Relaxed structures from a DFT study of these cases:
- tetraisopropoxohafnium adsorbed on a full inhibitor layer of acetic acid (bound by AcOH + OH* → C2H3O2* + H2O; 3.4 per nm²) on amorphous SiO2 with 4.1 OH per nm²
- the reaction [C2H3O2]* + Hf(OiPr)4 → OiPr* + [C2H3O2]Hf(OiPr)3 (Hf(OiPr)4 = tetraisopropoxohafnium) at a full inhibitor layer of acetic acid (bound by AcOH + OH* → C2H3O2* + H2O; 3.4 per nm²) on amorphous SiO2 with 4.1 OH per nm²
- the reaction O-H* + Hf(OiPr)4 → O-Hf(OiPr)3* + iPrOH (Hf(OiPr)4 = tetraisopropoxohafnium) at a full inhibitor layer of acetic acid (bound by AcOH + OH* → C2H3O2* + H2O; 3.4 per nm²) on amorphous SiO2 with 4.1 OH per nm²
- tetraisopropoxohafnium adsorbed on a full inhibitor layer of acetic acid (bound by AcOH + OH* → C2H3O2* + H2O; 3.4 per nm²), less one molecule per cell, on amorphous SiO2 with 4.1 OH per nm²
- the reaction O-H* + Hf(OiPr)4 → O-Hf(OiPr)3* + iPrOH (Hf(OiPr)4 = tetraisopropoxohafnium) at a full inhibitor layer of acetic acid (bound by AcOH + OH* → C2H3O2* + H2O; 3.4 per nm²), less one molecule per cell, on amorphous SiO2 with 4.1 OH per nm²
- the reaction [C2H3O2]* + Hf(OiPr)4 → OiPr* + [C2H3O2]Hf(OiPr)3 (Hf(OiPr)4 = tetraisopropoxohafnium) at a full inhibitor layer of acetic acid (bound by AcOH + OH* → C2H3O2* + H2O; 3.4 per nm²), less one molecule per cell, on amorphous SiO2 with 4.1 OH per nm²

They can include metastable forms and reference structures, such as a clean host or a free molecule. Learned potentials proposed many of the starting structures, and made any amorphous part.

A slab (C22H50HfO69Si29), relaxed in r2SCAN+rVV10 with the first 34 atoms held:
171
Lattice="12.0481 0 0 -0.1842 12.0409 0 0 0 30" pbc="T T F"
H 6.495 8.504 6
H 1.397 2.37 6.221
H 5.891 4.253 6.189
H 11.44 11.547 6.236
O 0.269 11.591 6.618
O 0.771 2.226 6.933
O 8.161 3.645 7.092
H 10.633 4.226 7.212
Si 6.606 3.958 7.436
Si 6.571 8.685 7.449
Si 0.771 0.764 7.654
O 7.192 10.182 7.744
H 2.94 4.14 7.884
Si 9.444 3.98 8.027
O 5.941 2.668 8.148
O 7.549 7.546 8.092
O 5.076 8.57 8.086
O 2.237 0.405 8.21
O 6.488 5.182 8.481
O 9.145 0.083 8.704
O 11.695 0.874 8.784
O 9.067 5.368 8.81
O 3.884 10.753 8.875
O 9.703 2.679 8.951
Si 7.654 6.183 8.968
Si 7.948 10.878 9.001
Si 3.326 0.06 9.346
Si 10.2 1.178 9.301
Si 4.285 9.267 9.312
O 8.806 9.659 9.647
O 2.968 8.441 9.835
O 6.863 11.426 10.101
O 5.329 9.28 10.562
O 2.308 11.819 10.685
Si 2.999 4.296 9.332
O 2.959 5.886 9.495
O 4.47 1.168 9.662
Si 5.354 2.522 9.66
O 4.377 3.755 9.986
O 1.8 3.556 10.137
O 7.29 6.46 10.508
Si 2.814 7.034 10.594
O 6.537 2.643 10.782
O 10.317 1.064 10.904
Si 9.212 9.477 11.216
O 1.356 6.851 11.285
O 11.7 3.258 11.501
O 10.695 9.985 11.538
O 4.114 7.03 11.583
Si 1.269 3.318 11.65
O 9.009 7.962 11.706
Si 7.103 11.468 11.715
Si 10.465 2.321 11.907
O 9.044 3.15 11.854
Si 7.673 7.084 11.938
Si 4.97 8.388 11.914
Si 7.571 2.432 12.004
Si 2.002 0.278 12.145
O 7.914 0.865 12.066
O 8.191 10.363 12.087
O 1.906 1.92 12.225
O 0.343 11.738 12.367
O 6.403 7.933 12.517
O 1.604 4.617 12.589
Si 1.073 6.173 12.747
O 5.885 11.274 12.763
O 4 9.252 12.864
Si 11.415 10.569 12.866
O 8.022 5.915 12.976
O 2.801 11.629 13.233
O 10.77 1.82 13.407
O 11.654 6.324 13.41
O 7.045 2.822 13.492
O 0.137 9.3 13.503
H 9.338 3.771 13.696
O 1.963 7.166 13.71
Si 3.374 10.286 13.945
O 10.338 11.265 13.889
H 4.867 5.731 14.357
Si 1.172 8.428 14.393
Si 5.931 11.333 14.411
Si 10.249 0.716 14.463
Si 8.572 5.645 14.469
O 9.239 4.168 14.57
H 2.867 3.747 14.741
O 8.725 1.093 14.805
Si 7.33 1.921 14.833
O 6.167 0.818 14.899
O 9.732 6.665 14.92
O 2.296 9.484 14.85
O 7.262 10.483 14.874
O 4.558 10.708 14.947
H 1.477 2.693 14.978
Si 11.339 6.341 15.138
O 0.218 4.841 15.167
C 4.931 6.278 15.301
H 4.276 7.145 15.288
O 0.956 0.046 15.387
O 7.239 5.664 15.436
C 2.102 3.44 15.46
C 6.34 6.702 15.539
O 0.268 7.687 15.554
H 9.145 9.017 15.647
C 1.326 4.654 15.833
O 6.703 7.812 15.812
O 11.01 0.933 15.917
H 4.607 5.587 16.082
C 0.254 0.617 16.185
O 7.347 2.784 16.231
C 7.577 10.377 16.198
H 2.64 3.043 16.317
O 5.155 3.26 16.25
C 8.897 9.722 16.434
H 9.668 10.497 16.463
O 1.756 5.454 16.673
H 4.122 8.924 16.659
C 6.227 3.297 16.796
H 10.839 3.467 16.847
H 9.255 5.334 16.918
O 11.127 6.181 16.903
O 6.853 10.827 17.05
H 2.491 10.673 17.262
H 8.887 9.229 17.404
C 0.677 1.096 17.534
H 0.813 2.177 17.481
C 10.129 5.374 17.572
O 2.525 8.067 17.593
C 3.655 8.912 17.648
H 1.614 0.627 17.821
C 10.646 3.967 17.795
Hf 0.836 7.197 17.819
H 7.15 4.776 17.983
C 3.224 10.326 17.991
H 4.085 10.998 17.969
C 6.504 3.908 18.13
H 11.946 0.911 18.269
H 9.901 3.376 18.332
H 11.559 4.002 18.394
H 4.963 7.347 18.352
H 5.575 4.214 18.6
H 9.328 7.059 18.647
C 4.663 8.357 18.64
O 11.783 8.574 18.622
H 5.553 8.988 18.658
H 10.675 10.954 18.669
H 7.043 3.202 18.764
C 9.721 6.065 18.857
H 2.783 4.027 19.001
H 2.772 10.349 18.988
H 3.628 5.573 19.153
H 8.946 5.481 19.359
O 1.052 6.061 19.362
H 10.571 6.154 19.536
H 0.171 11.024 19.542
H 4.228 8.318 19.643
C 11.187 10.67 19.59
C 3.074 4.812 19.704
C 11.18 9.16 19.745
H 10.133 8.82 19.794
C 1.839 5.431 20.342
H 0.702 3.599 20.397
H 10.686 11.156 20.43
H 3.726 4.378 20.465
C 11.89 8.723 21.019
H 0.884 9.055 20.991
C 1.004 4.397 21.08
H 2.162 6.2 21.06
H 11.882 7.637 21.109
H 0.103 4.854 21.494
H 1.573 3.951 21.898
H 11.41 9.154 21.9

A slab (C22H50HfO69Si29), relaxed in r2SCAN+rVV10 with the first 34 atoms held:
171
Lattice="12.0481 0 0 -0.1842 12.0409 0 0 0 30" pbc="T T F"
H 6.495 8.504 6
H 1.397 2.37 6.221
H 5.891 4.253 6.189
H 11.44 11.547 6.236
O 0.269 11.591 6.618
O 0.771 2.226 6.933
O 8.161 3.645 7.092
H 10.633 4.226 7.212
Si 6.606 3.958 7.436
Si 6.571 8.685 7.449
Si 0.771 0.764 7.654
O 7.192 10.182 7.744
H 2.94 4.14 7.884
Si 9.444 3.98 8.027
O 5.941 2.668 8.148
O 7.549 7.546 8.092
O 5.076 8.57 8.086
O 2.237 0.405 8.21
O 6.488 5.182 8.481
O 9.145 0.083 8.704
O 11.695 0.874 8.784
O 9.067 5.368 8.81
O 3.884 10.753 8.875
O 9.703 2.679 8.951
Si 7.654 6.183 8.968
Si 7.948 10.878 9.001
Si 3.326 0.06 9.346
Si 10.2 1.178 9.301
Si 4.285 9.267 9.312
O 8.806 9.659 9.647
O 2.968 8.441 9.835
O 6.863 11.426 10.101
O 5.329 9.28 10.562
O 2.308 11.819 10.685
Si 3.002 4.295 9.33
O 3.001 5.889 9.477
O 4.475 1.162 9.66
Si 5.355 2.519 9.659
O 4.373 3.746 9.989
O 1.792 3.572 10.132
O 7.3 6.464 10.515
Si 2.842 7.025 10.585
O 6.538 2.646 10.776
O 10.34 1.103 10.907
Si 9.201 9.476 11.214
O 1.41 6.786 11.308
O 10.689 9.992 11.477
O 11.743 3.277 11.58
O 4.134 7.041 11.586
Si 1.316 3.308 11.664
O 9.008 7.963 11.735
Si 7.106 11.481 11.713
O 9.049 3.17 11.775
Si 10.465 2.363 11.932
Si 4.971 8.408 11.923
Si 7.603 2.454 11.976
Si 7.666 7.084 11.951
Si 1.998 0.288 12.133
O 7.914 0.875 12.064
O 8.188 10.367 12.092
O 1.971 1.919 12.212
O 0.307 11.814 12.295
O 6.408 7.956 12.524
O 1.759 4.571 12.606
Si 1.22 6.101 12.782
Si 11.43 10.604 12.774
O 5.878 11.273 12.753
O 4.007 9.246 12.906
O 7.976 5.919 13.016
O 2.757 11.596 13.222
O 0.248 9.364 13.335
O 10.743 1.811 13.424
O 11.75 6.074 13.384
O 7.064 2.836 13.466
O 1.961 7.22 13.712
O 10.349 11.228 13.839
H 5.693 4.642 13.962
H 5.153 6.308 14.016
Si 3.346 10.287 13.967
Si 10.242 0.672 14.438
Si 1.151 8.484 14.352
Si 5.885 11.374 14.394
Si 8.554 5.694 14.502
O 9.197 4.229 14.585
C 5.233 5.392 14.605
O 6.132 0.869 14.839
O 8.705 1.027 14.778
Si 7.352 1.915 14.785
H 4.241 5.08 14.922
Si 11.286 6.509 14.891
O 9.698 6.798 14.867
O 2.273 9.502 14.901
O 7.139 10.448 14.931
O 4.518 10.763 14.959
O 0.982 0.219 15.246
O 1.603 4.948 15.447
O 0.072 7.822 15.384
H 9.42 3.873 15.481
O 7.373 5.958 15.62
H 9.303 9.345 15.598
C 6.077 5.669 15.8
O 10.958 0.73 15.93
O 11.51 5.299 16.001
C 0.19 0.343 16.148
C 0.651 4.662 16.134
O 7.25 2.79 16.168
C 7.62 10.505 16.208
C 8.644 9.452 16.457
H 8.133 8.494 16.595
H 4.567 8.452 16.668
O 9.323 3.124 16.948
O 5.618 5.689 16.923
O 7.229 11.319 17.004
H 1.498 2.976 17.094
C 8.166 2.839 17.178
H 11.74 3.06 17.151
C 0.627 3.618 17.194
H 2.13 8.141 17.259
H 3.075 6.65 17.43
H 9.2 9.683 17.362
H 3.309 10.4 17.498
C 0.469 0.067 17.589
C 4.23 8.46 17.719
H 1.541 0.059 17.767
H 9.586 6.738 17.775
C 2.936 7.661 17.819
H -0.117 11.119 17.825
H 4.621 2.257 18.017
H 4.973 10.454 18.099
H 12.01 0.783 18.233
H 0.655 4.116 18.167
H 3.418 4.388 18.189
C 4.032 9.905 18.15
H 7.251 1.484 18.485
C 7.607 2.518 18.506
O 5.222 7.86 18.513
H 6.742 3.156 18.711
H 10.212 4.546 18.736
O 7.961 5.928 18.698
H 3.046 1.976 18.772
C 9.253 6.476 18.795
C 4.016 2.462 18.902
H 2.63 7.598 18.867
C 3.842 3.96 19.113
Hf 6.084 6.244 19.173
H 3.665 9.936 19.18
H 8.365 2.653 19.271
H 8.51 8.455 19.282
O 5.09 4.559 19.36
C 10.213 5.439 19.359
H 11.23 5.839 19.404
C 9.247 7.736 19.649
H 10.231 8.214 19.648
H 4.506 2.015 19.771
H 1.924 3.792 20.129
C 2.902 4.259 20.273
H 9.904 5.166 20.371
H 2.76 5.336 20.384
H 8.98 7.483 20.677
H 5.777 9.407 20.818
O 6.246 6.796 21.02
H 3.331 3.876 21.202
H 3.813 7.865 21.361
H 7.327 9.158 21.636
C 6.245 9.084 21.751
C 5.836 7.65 22.058
C 4.333 7.526 22.262
H 4.06 6.487 22.451
H 5.935 9.758 22.553
H 6.343 7.325 22.979
H 3.997 8.134 23.105

A slab (C22H50HfO69Si29), relaxed in r2SCAN+rVV10 with the first 34 atoms held:
171
Lattice="12.0481 0 0 -0.1842 12.0409 0 0 0 30" pbc="T T F"
H 6.495 8.504 6
H 1.397 2.37 6.221
H 5.891 4.253 6.189
H 11.44 11.547 6.236
O 0.269 11.591 6.618
O 0.771 2.226 6.933
O 8.161 3.645 7.092
H 10.633 4.226 7.212
Si 6.606 3.958 7.436
Si 6.571 8.685 7.449
Si 0.771 0.764 7.654
O 7.192 10.182 7.744
H 2.94 4.14 7.884
Si 9.444 3.98 8.027
O 5.941 2.668 8.148
O 7.549 7.546 8.092
O 5.076 8.57 8.086
O 2.237 0.405 8.21
O 6.488 5.182 8.481
O 9.145 0.083 8.704
O 11.695 0.874 8.784
O 9.067 5.368 8.81
O 3.884 10.753 8.875
O 9.703 2.679 8.951
Si 7.654 6.183 8.968
Si 7.948 10.878 9.001
Si 3.326 0.06 9.346
Si 10.2 1.178 9.301
Si 4.285 9.267 9.312
O 8.806 9.659 9.647
O 2.968 8.441 9.835
O 6.863 11.426 10.101
O 5.329 9.28 10.562
O 2.308 11.819 10.685
Si 3.003 4.302 9.337
O 2.965 5.893 9.491
O 4.471 1.169 9.662
Si 5.357 2.522 9.661
O 4.382 3.758 9.987
O 1.807 3.58 10.163
O 7.29 6.462 10.507
Si 2.82 7.034 10.598
O 6.544 2.64 10.782
O 10.322 1.07 10.906
Si 9.211 9.472 11.214
O 1.374 6.832 11.31
O 11.708 3.261 11.517
O 10.697 9.98 11.516
O 4.124 7.029 11.582
Si 1.278 3.324 11.676
O 9.013 7.957 11.711
Si 7.105 11.469 11.714
Si 10.473 2.322 11.917
O 9.05 3.149 11.867
Si 7.674 7.081 11.938
Si 4.974 8.389 11.915
Si 7.576 2.429 12.006
Si 2.007 0.282 12.145
O 7.924 0.862 12.068
O 8.189 10.358 12.085
O 1.916 1.922 12.233
O 0.344 11.742 12.34
O 6.408 7.936 12.516
O 1.605 4.607 12.642
Si 1.089 6.168 12.781
Si 11.418 10.575 12.838
O 5.879 11.285 12.755
O 4.002 9.247 12.869
O 8.015 5.905 12.973
O 2.811 11.629 13.223
O 10.777 1.822 13.42
O 11.669 6.324 13.441
O 7.037 2.813 13.491
O 0.144 9.311 13.481
H 9.352 3.763 13.714
O 1.967 7.179 13.737
Si 3.381 10.291 13.943
O 10.33 11.263 13.853
H 4.921 5.553 14.282
Si 1.171 8.451 14.39
Si 5.937 11.331 14.403
Si 10.249 0.704 14.458
Si 8.56 5.635 14.469
O 9.22 4.157 14.586
O 8.732 1.104 14.809
Si 7.333 1.921 14.836
O 7.269 10.471 14.828
O 6.181 0.806 14.916
O 9.716 6.662 14.914
O 2.292 9.506 14.851
O 4.568 10.705 14.945
H 1.426 2.769 15.047
H 4.259 7.065 14.988
O 0.964 0.112 15.238
C 4.915 6.214 15.151
Si 11.321 6.38 15.16
O 0.161 4.877 15.262
H 9.288 9.159 15.294
O 7.23 5.668 15.437
C 6.296 6.685 15.452
O 0.241 7.743 15.556
O 6.615 7.811 15.709
O 10.997 0.806 15.934
C 1.812 3.313 15.904
H 2.898 3.391 15.866
C 1.204 4.666 16.021
H 4.537 5.623 15.988
C 0.214 0.366 16.149
C 7.674 10.315 16.12
O 7.329 2.786 16.236
O 5.142 3.277 16.19
C 8.975 9.592 16.238
H 4.162 8.741 16.577
H 9.734 10.288 16.603
H 1.57 2.766 16.82
C 6.197 3.302 16.77
O 1.671 5.519 16.784
O 11.079 6.293 16.938
H 10.911 3.525 16.994
H 9.261 5.332 16.95
H 8.874 8.808 16.986
O 7.035 10.758 17.04
H 2.958 10.762 17.271
C 0.532 0.199 17.593
C 10.119 5.448 17.618
O 2.474 8.186 17.58
C 3.748 8.794 17.59
H 1.595 0.361 17.761
Hf 0.765 7.369 17.816
C 10.697 4.073 17.912
H 0.131 11.196 17.852
H 7.043 4.804 17.986
C 3.615 10.255 17.978
H 4.591 10.743 17.954
C 6.436 3.905 18.116
H 11.969 0.847 18.219
H 4.731 6.98 18.227
H 9.968 3.488 18.478
H 11.606 4.167 18.513
C 4.673 8.031 18.524
H 5.677 8.46 18.49
O 11.736 8.846 18.538
H 5.488 4.167 18.58
H 9.256 7.146 18.632
H 6.997 3.215 18.746
C 9.651 6.158 18.873
H 3.189 10.339 18.982
H 2.143 4.035 19.117
H 10.219 10.97 19.194
H 9.24 9.504 19.266
H 8.865 5.576 19.358
O 0.882 6.358 19.441
H 3.314 5.289 19.536
H 10.477 6.272 19.578
H 4.299 8.079 19.551
C 11.312 9.216 19.837
C 10.043 10.051 19.76
C 2.509 4.664 19.931
H 0.623 10.887 20.071
H 11.087 8.297 20.402
C 1.398 5.552 20.47
H 1.289 9.327 20.572
C 0.387 9.943 20.566
H 2.91 4.022 20.719
H 0.577 4.914 20.836
H 9.701 10.328 20.759
H 2.7 7.065 21.269
C 1.877 6.433 21.612
H 0.105 10.157 21.6
H 1.069 7.078 21.961
H 2.229 5.828 22.451

A slab (C10H22O65Si29), relaxed in r2SCAN+rVV10 with the first 34 atoms held:
126
Lattice="12.0481 0 0 -0.1842 12.0409 0 0 0 27.5" pbc="T T F"
H 6.495 8.504 6
H 1.397 2.37 6.221
H 5.891 4.253 6.189
H 11.44 11.547 6.235
O 0.269 11.591 6.618
O 0.771 2.226 6.933
O 8.161 3.645 7.092
H 10.633 4.226 7.212
Si 6.606 3.958 7.436
Si 6.571 8.685 7.449
Si 0.771 0.764 7.654
O 7.192 10.182 7.743
H 2.94 4.14 7.884
Si 9.444 3.98 8.027
O 5.941 2.668 8.148
O 7.549 7.546 8.092
O 5.076 8.57 8.086
O 2.237 0.405 8.21
O 6.488 5.182 8.481
O 9.145 0.083 8.704
O 11.695 0.874 8.784
O 9.067 5.368 8.81
O 3.884 10.753 8.875
O 9.703 2.679 8.951
Si 7.654 6.183 8.968
Si 7.948 10.878 9
Si 3.326 0.06 9.347
Si 10.2 1.178 9.301
Si 4.285 9.267 9.312
O 8.806 9.659 9.647
O 2.968 8.441 9.835
O 6.863 11.426 10.101
O 5.329 9.28 10.562
O 2.308 11.819 10.685
Si 3.018 4.302 9.331
O 3.021 5.897 9.454
O 4.474 1.164 9.661
Si 5.362 2.516 9.66
O 4.386 3.748 9.99
O 1.811 3.61 10.168
O 7.333 6.446 10.526
Si 2.849 7.021 10.572
O 6.557 2.639 10.769
O 10.321 1.08 10.906
Si 9.207 9.484 11.213
O 1.398 6.773 11.264
O 10.689 10.022 11.478
O 11.744 3.244 11.552
O 4.128 7.027 11.581
Si 1.316 3.311 11.683
O 9.031 7.97 11.725
Si 7.097 11.469 11.714
Si 10.484 2.322 11.928
O 9.061 3.154 11.859
Si 4.972 8.393 11.919
Si 7.586 2.431 11.996
Si 7.688 7.094 11.96
Si 2.009 0.286 12.141
O 7.918 0.862 12.068
O 8.182 10.36 12.088
O 1.985 1.926 12.226
O 0.305 11.845 12.292
O 6.413 7.95 12.495
O 1.667 4.58 12.665
Si 1.144 6.131 12.737
O 5.861 11.278 12.74
Si 11.426 10.634 12.779
O 3.988 9.229 12.882
O 8.034 5.972 13.054
O 2.757 11.58 13.231
O 11.674 6.137 13.345
O 0.257 9.402 13.333
O 10.758 1.82 13.435
O 7.051 2.833 13.475
H 9.252 3.813 13.669
O 1.896 7.203 13.706
O 10.338 11.26 13.835
Si 3.356 10.262 13.965
Si 1.125 8.495 14.359
Si 5.901 11.35 14.388
Si 10.221 0.692 14.455
O 9.224 4.182 14.561
Si 8.547 5.651 14.55
O 8.7 1.087 14.796
Si 7.308 1.924 14.817
O 7.255 10.536 14.842
O 6.126 0.84 14.856
Si 11.306 6.49 14.915
O 2.281 9.475 14.902
O 4.548 10.704 14.947
H 4.566 5.839 15.144
O 9.711 6.671 15.062
O 0.95 0.191 15.218
H 0.995 2.941 15.4
O 6.864 7.829 15.382
O 0.016 7.861 15.369
O 7.23 5.63 15.548
H 9.217 9.185 15.525
C 6.421 6.736 15.62
O 11.786 5.224 15.844
O 10.954 0.754 15.943
C 5.006 6.425 15.956
C 0.183 0.348 16.136
H 4.447 7.347 16.088
O 7.306 2.767 16.22
C 1.028 4.897 16.184
C 7.565 10.408 16.161
O 5.107 3.237 16.298
O 1.895 5.718 16.3
C 1.183 3.425 16.361
C 8.882 9.741 16.393
H 9.611 10.52 16.634
H 2.188 3.189 16.7
C 6.183 3.23 16.832
H 4.929 5.796 16.841
O 6.847 10.844 17.023
H 0.425 3.059 17.054
H 8.798 9.086 17.258
C 0.5 0.097 17.573
H 1.577 0.099 17.718
H -0.07 11.148 17.834
H 0.006 0.819 18.219
C 6.486 3.705 18.217
H 7.259 4.473 18.172
H 5.588 4.093 18.688
H 6.888 2.876 18.801

A slab (C10H22O65Si29), relaxed in r2SCAN+rVV10 with the first 34 atoms held:
126
Lattice="12.0481 0 0 -0.1842 12.0409 0 0 0 27.5" pbc="T T F"
H 6.495 8.504 6
H 1.397 2.37 6.221
H 5.891 4.253 6.189
H 11.44 11.547 6.235
O 0.269 11.591 6.618
O 0.771 2.226 6.933
O 8.161 3.645 7.092
H 10.633 4.226 7.212
Si 6.606 3.958 7.436
Si 6.571 8.685 7.449
Si 0.771 0.764 7.654
O 7.192 10.182 7.743
H 2.94 4.14 7.884
Si 9.444 3.98 8.027
O 5.941 2.668 8.148
O 7.549 7.546 8.092
O 5.076 8.57 8.086
O 2.237 0.405 8.21
O 6.488 5.182 8.481
O 9.145 0.083 8.704
O 11.695 0.874 8.784
O 9.067 5.368 8.81
O 3.884 10.753 8.875
O 9.703 2.679 8.951
Si 7.654 6.183 8.968
Si 7.948 10.878 9
Si 3.326 0.06 9.347
Si 10.2 1.178 9.301
Si 4.285 9.267 9.312
O 8.806 9.659 9.647
O 2.968 8.441 9.835
O 6.863 11.426 10.101
O 5.329 9.28 10.562
O 2.308 11.819 10.685
Si 3.001 4.297 9.329
O 2.998 5.892 9.472
O 4.473 1.164 9.66
Si 5.353 2.521 9.659
O 4.372 3.749 9.988
O 1.792 3.577 10.135
O 7.313 6.449 10.522
Si 2.842 7.024 10.583
O 6.535 2.65 10.777
O 10.326 1.099 10.91
Si 9.212 9.484 11.211
O 1.405 6.785 11.3
O 10.698 10.006 11.481
O 11.745 3.265 11.576
O 4.134 7.034 11.583
Si 1.318 3.308 11.666
O 9.013 7.972 11.723
Si 7.107 11.476 11.709
O 9.045 3.179 11.769
Si 10.457 2.367 11.924
Si 4.966 8.405 11.924
Si 7.597 2.467 11.981
Si 7.672 7.092 11.952
Si 2.004 0.288 12.138
O 7.881 0.881 12.09
O 8.213 10.388 12.089
O 1.98 1.922 12.213
O 0.308 11.827 12.308
O 6.409 7.962 12.514
O 1.744 4.575 12.611
O 5.875 11.208 12.726
Si 1.206 6.108 12.775
Si 11.421 10.623 12.787
O 3.98 9.243 12.886
O 7.991 5.965 13.057
O 2.758 11.593 13.228
O 10.697 1.849 13.434
O 11.74 6.083 13.386
O 0.221 9.378 13.365
O 7.089 2.871 13.475
O 1.949 7.228 13.704
O 10.341 11.267 13.846
H 5.573 5.303 13.955
Si 3.346 10.274 13.968
Si 1.15 8.494 14.359
Si 5.885 11.321 14.362
Si 10.21 0.705 14.45
H 4.077 6.015 14.638
Si 8.401 6.002 14.625
O 6.096 0.838 14.743
O 8.68 1.069 14.827
Si 7.291 1.898 14.768
C 5.107 5.735 14.843
O 9.718 6.936 14.83
Si 11.273 6.548 14.884
O 2.262 9.514 14.906
O 7.189 10.477 14.91
O 4.52 10.747 14.954
O 8.806 4.542 15.141
O 0.98 0.376 15.222
C 5.87 6.918 15.347
O 0.101 7.821 15.406
O 1.541 4.902 15.496
O 7.221 6.72 15.494
H 5.116 4.97 15.625
O 5.394 7.965 15.678
H 8.256 4.109 15.813
H 9.429 9.666 15.796
O 10.94 0.767 15.938
O 11.447 5.337 15.999
C 0.186 0.408 16.128
O 7.152 2.796 16.128
C 0.567 4.681 16.174
C 7.527 10.53 16.23
H 4.552 1.99 16.465
H 8.267 8.599 16.561
C 8.655 9.62 16.563
O 6.945 11.249 17.004
C 6.291 2.973 17.199
H 11.645 3.069 17.157
C 5.204 1.964 17.341
H 1.388 3.082 17.309
C 0.486 3.687 17.285
H 5.625 0.958 17.385
C 0.476 0.041 17.545
H 9.047 9.863 17.546
H -0.152 11.101 17.736
H 1.365 12.021 17.703
O 6.488 3.91 17.914
H 0.009 0.742 18.235
H 4.639 2.191 18.24
H 0.372 4.22 18.231

A slab (C22H50HfO69Si29), relaxed in r2SCAN+rVV10 with the first 34 atoms held:
171
Lattice="12.0481 0 0 -0.1842 12.0409 0 0 0 30" pbc="T T F"
H 6.495 8.504 6
H 1.397 2.37 6.221
H 5.891 4.253 6.189
H 11.44 11.547 6.236
O 0.269 11.591 6.618
O 0.771 2.226 6.933
O 8.161 3.645 7.092
H 10.633 4.226 7.212
Si 6.606 3.958 7.436
Si 6.571 8.685 7.449
Si 0.771 0.764 7.654
O 7.192 10.182 7.744
H 2.94 4.14 7.884
Si 9.444 3.98 8.027
O 5.941 2.668 8.148
O 7.549 7.546 8.092
O 5.076 8.57 8.086
O 2.237 0.405 8.21
O 6.488 5.182 8.481
O 9.145 0.083 8.704
O 11.695 0.874 8.784
O 9.067 5.368 8.81
O 3.884 10.753 8.875
O 9.703 2.679 8.951
Si 7.654 6.183 8.968
Si 7.948 10.878 9.001
Si 3.326 0.06 9.346
Si 10.2 1.178 9.301
Si 4.285 9.267 9.312
O 8.806 9.659 9.647
O 2.968 8.441 9.835
O 6.863 11.426 10.101
O 5.329 9.28 10.562
O 2.308 11.819 10.685
Si 3.012 4.302 9.329
O 3.028 5.896 9.455
O 4.475 1.164 9.662
Si 5.359 2.518 9.663
O 4.375 3.744 9.991
O 1.801 3.615 10.164
O 7.338 6.4 10.545
Si 2.854 7.023 10.569
O 6.53 2.657 10.795
O 10.311 1.072 10.908
Si 9.194 9.455 11.215
O 1.4 6.789 11.25
O 10.695 9.948 11.467
O 11.731 3.241 11.552
O 4.119 7.038 11.591
O 9.06 3.169 11.746
Si 1.297 3.313 11.675
O 8.985 7.951 11.742
Si 7.104 11.473 11.707
Si 10.454 2.339 11.916
Si 4.957 8.411 11.924
Si 7.608 2.479 11.987
Si 7.658 7.047 11.994
Si 1.972 0.285 12.125
O 7.856 0.886 12.113
O 8.218 10.395 12.086
O 1.959 1.926 12.227
O 0.268 11.835 12.251
O 6.395 7.958 12.488
O 1.644 4.587 12.657
Si 1.128 6.145 12.713
Si 11.434 10.593 12.747
O 5.849 11.192 12.686
O 3.977 9.246 12.896
O 7.927 5.979 13.183
O 2.692 11.567 13.217
O 11.648 6.221 13.257
O 0.291 9.385 13.312
O 10.702 1.824 13.432
O 7.197 2.928 13.504
O 1.915 7.165 13.717
O 10.348 11.222 13.81
Si 3.319 10.273 13.971
H 5.651 5.566 14.198
Si 5.845 11.353 14.318
Si 10.229 0.648 14.428
Si 1.148 8.477 14.352
O 6.101 0.885 14.624
Si 7.335 1.883 14.742
H 4.114 6.296 14.749
O 8.713 1.039 14.831
Si 8.197 6.321 14.782
Si 11.191 6.601 14.799
O 9.665 7.031 14.8
O 2.273 9.471 14.916
O 7.159 10.538 14.876
O 4.458 10.868 14.927
C 5.159 6.121 14.998
H 1.758 3.591 15.142
O 0.975 0.166 15.191
O 7.149 7.539 15.173
C 5.81 7.445 15.298
O 0.056 7.831 15.359
H 0.201 2.884 15.536
O 11.469 5.227 15.657
O 5.183 8.407 15.657
H 9.325 9.634 15.679
O 10.972 0.695 15.914
C 1.015 3.482 15.937
O 8.095 5.189 15.871
H 5.213 5.522 15.912
C 0.198 0.263 16.106
H 4.53 2.027 16.224
O 7.206 2.658 16.168
C 7.496 10.635 16.188
C 0.561 4.856 16.323
C 8.719 9.874 16.549
H 9.51 3.784 16.686
H 1.499 2.996 16.783
H 8.431 8.93 17.023
O 6.849 11.315 16.952
C 6.288 2.837 17.112
O 1.123 5.571 17.102
H 5.417 0.907 17.233
C 5.095 1.948 17.154
H 9.279 10.452 17.284
H 4.433 7.135 17.542
C 0.314 11.994 17.533
H 10.98 2.487 17.601
O 9.528 3.919 17.642
H 1.329 11.617 17.622
H 8.851 1.307 17.949
O 6.472 3.718 17.933
H 10.981 8.974 17.935
H 11.653 11.253 17.907
H 4.478 2.233 18.002
Hf 7.941 5.52 18.014
H 0.37 0.85 18.143
O 6.303 6.526 18.076
O 9.29 6.943 18.088
H 11.92 7.486 18.069
C 10.281 2.887 18.338
H 5.708 9.075 18.369
C 5.037 7.028 18.45
C 11.282 8.177 18.619
C 9.34 1.791 18.796
H 4.269 5.066 18.922
H 11.707 4.325 19.082
C 5.206 8.405 19.068
C 10.053 7.468 19.161
H 9.89 1.027 19.35
H 4.232 8.833 19.316
C 4.328 6.056 19.379
H 11.865 8.614 19.435
H 8.825 9.231 19.436
H 8.58 2.215 19.455
C 11.041 3.55 19.464
H 3.311 6.4 19.578
H 10.387 6.628 19.79
O 8.113 4.982 19.888
H 11.636 2.808 19.999
H 5.8 8.337 19.983
C 9.187 8.38 20.018
H 10.338 4.007 20.161
H 4.861 5.967 20.328
H 8.317 7.835 20.391
H 5.929 3.694 20.616
H 9.75 8.759 20.875
C 7.538 5.021 21.17
H 6.891 5.911 21.236
H 7.307 2.889 21.384
C 6.681 3.785 21.4
H 9.255 6.02 22.021
H 9.26 4.26 22.228
C 8.628 5.151 22.225
H 6.177 3.835 22.367
H 8.191 5.263 23.219
